Relaxed crystal structures

Rb2CuRhCl6 (Fm-3m), relaxed in r2SCAN+rVV10:
{"group": "Fm-3m", "cell": {"a": 9.682}, "sites": [["Rb", "8c", 0.25, 0.25, 0.25], ["Cu", "4a", 0, 0, 0], ["Rh", "4b", 0.5, 0.5, 0.5], ["Cl", "24e", 0.2536, 0, 0]]}

Rb2AuGaCl6 (Fm-3m), relaxed in r2SCAN+rVV10:
{"group": "Fm-3m", "cell": {"a": 10.076}, "sites": [["Rb", "8c", 0.25, 0.25, 0.25], ["Au", "4a", 0, 0, 0], ["Ga", "4b", 0.5, 0.5, 0.5], ["Cl", "24e", 0.2635, 0, 0]]}

Rb2AuRhCl6 (Fm-3m), relaxed in r2SCAN+rVV10:
{"group": "Fm-3m", "cell": {"a": 9.958}, "sites": [["Rb", "8c", 0.25, 0.25, 0.25], ["Au", "4a", 0, 0, 0], ["Rh", "4b", 0.5, 0.5, 0.5], ["Cl", "24e", 0.2616, 0, 0]]}

Rb2CuSbCl6 (Fm-3m), relaxed in r2SCAN+rVV10:
{"group": "Fm-3m", "cell": {"a": 10.215}, "sites": [["Rb", "8c", 0.25, 0.25, 0.25], ["Cu", "4a", 0, 0, 0], ["Sb", "4b", 0.5, 0.5, 0.5], ["Cl", "24e", 0.2409, 0, 0]]}
